Relaxed structures: I-42m Cu2CdSnS4(001) on F-43m AlP(100)

1 cell of Cu2CdSnS4(001) on 2 of AlP(100), with [100] along [001]; the film is strained by −1.7% and −1.7% in the plane and +2.5% along its normal. The learned potential PET-MAD placed the film on the substrate, for up to three pairs of terminations. DFT then relaxed up to 6 Å on each side of the interface, with the rest of the substrate held and the rest of the film rigid, and the same atoms of each slab alone.

The interface (14 Al, 5 Cd, 10 Cu, 14 P, 20 S and 5 Sn atoms), relaxed in r2SCAN+rVV10:
68
Lattice="3.8633 3.8633 0 -3.8633 3.8633 0 0 0 57.6" pbc="T T F"
P -1.929 3.616 6.589
P 1.932 4.116 6.589
Al -1.928 5.798 6.617
Al -3.862 3.863 7.997
Al 0 3.86 7.999
P 0.017 1.929 9.389
P -0.017 5.794 9.387
Al 1.932 5.794 10.739
Al -1.929 5.796 10.764
P -1.932 3.863 12.116
P 1.932 3.863 12.116
Al 0 0 13.482
Al 0 3.863 13.482
P 0 1.932 14.848
P 0 5.795 14.848
Al -1.932 1.932 16.214
Al 1.932 1.932 16.214
P -1.932 3.863 17.58
P 1.932 3.863 17.58
Al 0 0 18.941
Al 0 3.863 18.947
P -0.008 1.927 20.309
P 0.008 5.799 20.309
Al -1.932 5.794 21.659
Al 1.932 5.794 21.691
P 1.991 3.841 23.046
P -1.991 3.883 23.046
Al 0 3.861 24.149
Cu 0.001 7.724 24.271
S -0.019 1.928 25.595
S 0.017 5.794 25.595
Sn 1.931 5.79 27.133
Cd -1.932 5.79 27.192
S -1.949 3.791 28.711
S 1.945 3.926 28.712
Cu -0.002 3.857 29.916
Cu -0.002 7.72 29.947
S 0.062 1.927 31.156
S -0.066 5.788 31.158
Sn -1.933 5.786 32.709
Cd 1.931 5.787 32.707
S 1.933 3.792 34.258
S -1.937 3.917 34.259
Cu -0.002 3.857 35.49
Cu -0.004 7.721 35.492
S -0.066 1.924 36.722
S 0.062 5.79 36.72
Cd -1.932 5.787 38.271
Sn 1.93 5.786 38.273
S -1.93 3.792 39.821
S 1.927 3.917 39.823
Cu -0.004 3.858 41.056
Cu -0.002 7.72 41.054
S 0.062 1.927 42.284
S -0.066 5.788 42.286
Sn -1.933 5.786 43.837
Cd 1.931 5.787 43.835
S 1.933 3.792 45.385
S -1.937 3.917 45.387
Cu -0.001 3.851 46.624
Cu -0.004 7.717 46.624
S -0.062 1.92 47.831
S 0.055 5.787 47.828
Cd -1.932 5.781 49.42
Sn 1.928 5.781 49.387
S -1.758 3.76 50.954
S 1.745 3.939 50.953
Cu -0.006 7.712 51.04

The strained slab of I-42m Cu2CdSnS4(001) alone (5 Cd, 10 Cu, 20 S and 5 Sn atoms), relaxed in r2SCAN+rVV10:
40
Lattice="3.8633 3.8633 0 -3.8633 3.8633 0 0 0 40.32" pbc="T T F"
Cu -0.001 7.719 7.373
S -0.087 2.107 7.466
S 0.086 5.605 7.465
Cd -1.932 5.786 9.018
Sn 1.931 5.786 9.047
S -1.938 3.798 10.596
S 1.932 3.909 10.595
Cu -0.002 3.852 11.812
Cu -0.003 7.715 11.819
S 0.058 1.922 13.044
S -0.069 5.782 13.046
Sn -1.937 5.78 14.597
Cd 1.927 5.781 14.595
S 1.93 3.787 16.145
S -1.94 3.912 16.147
Cu -0.005 3.851 17.378
Cu -0.007 7.716 17.38
S -0.069 1.919 18.61
S 0.058 5.785 18.608
Cd -1.936 5.781 20.159
Sn 1.927 5.78 20.161
S -1.934 3.787 21.709
S 1.923 3.912 21.711
Cu -0.007 3.853 22.944
Cu -0.005 7.715 22.942
S 0.058 1.922 24.172
S -0.069 5.782 24.174
Sn -1.937 5.78 25.725
Cd 1.927 5.781 25.723
S 1.93 3.787 27.273
S -1.94 3.912 27.275
Cu -0.005 3.846 28.512
Cu -0.007 7.711 28.512
S -0.066 1.914 29.719
S 0.052 5.782 29.716
Cd -1.936 5.776 31.308
Sn 1.924 5.775 31.275
S -1.762 3.755 32.842
S 1.741 3.934 32.841
Cu -0.01 7.706 32.928
